Triclinic AgInP2Se5S from first principles

This crystal was built from AgGaP2S6 (C2; itself a constructed crystal) by replacing 83.3% of the S by Se in an ordered pattern, then replacing Ga by In.

VASP relaxed the cell in HSE06+D3, with PBE PAW potentials (P, S, Se, Ag, In_d), a 450 eV cutoff, Gaussian smearing of 0.02 eV, 25% exact exchange screened at 0.2 1/Å, and energies, forces and stresses corrected to twice the k-points along each axis by r2SCAN's change. That geometry also served for G0W0@PBEsol (VASP).

Computing times, on virtual CPUs of a shared AMD EPYC server
Method | k-points | One run
HSE06+D3 (VASP) | 2×2×2 | not given
r2SCAN+D3(BJ) (our DFT code) | 5×5×4 | 2.7 min on 1 CPU
r2SCAN+D3(BJ)-ATM+SOC (our DFT code) | 5×5×4 | 2 min on 4 CPUs
RS-DDH (our DFT code) | 3×3×2 | 76 s on 1 CPU
G0W0@PBEsol (VASP) | 3×3×2 | not given
evGW0@r2SCAN (VASP) | 2×2×2 | not given
One run is the wall time to compute the 10-atom cell from scratch, at fixed geometry with those k-points, plus any analysis of its bands, orbitals and charges, which differs between methods. One run of RS-DDH (our DFT code) leaves out the run for its permittivity. Semilocal runs correct the energies, forces and stresses of HSE06+D3 (VASP) for a coarse k-mesh, and a single run's time leaves them out.

The G0W0@PBEsol gap is rough, as its basis and k-mesh aren't fully converged. HSE06+D3 (VASP): In tests on layered crystals, this functional mostly had a layer's own lattice within 1%, but put the layers 2 to 3% too far apart. The HSE06+D3 k-mesh is coarse, which can put its gap about 0.1 eV off.

The crystal is triclinic (P1). Its primitive cell in extended XYZ format, in Å:
10
Lattice="3.2519 -5.5984 0.0195 3.191 5.5634 0.0003 -2.0902 -0.0004 6.9311" pbc="T T T"
P 3.229 -1.906 1.145
P 1.12 -1.945 5.837
Se 4.209 -0.062 1.776
Se 0.221 -0.065 5.159
Se 1.07 1.917 1.769
Se 3.208 -2.044 5.187
Se 1.137 -1.957 1.761
S 3.244 2.002 5.285
In 3.214 1.811 0.024
Ag 4.345 -0.053 6.826

Method | Band gap (eV) | Volume per atom (Å³)
HSE06+D3 | 1.70 | 24.94
G0W0@PBEsol | 1.55 | n/a

In HSE06+D3 the gap is indirect; the conduction edge is mainly In s and Se p. The self-consistent evGW0@r2SCAN in the program VASP gives a band gap of 1.89 eV. rVV10 in our DFT code disagrees on the band gap, giving 0.36 eV. Local-orbital LDA in the program SIESTA disagrees on the band gap, giving 0.45 eV.

At 0 K, HSE06+D3 finds no imaginary vibration at the zone centre, though rVV10 in our DFT code finds a vibration that is very soft or unstable.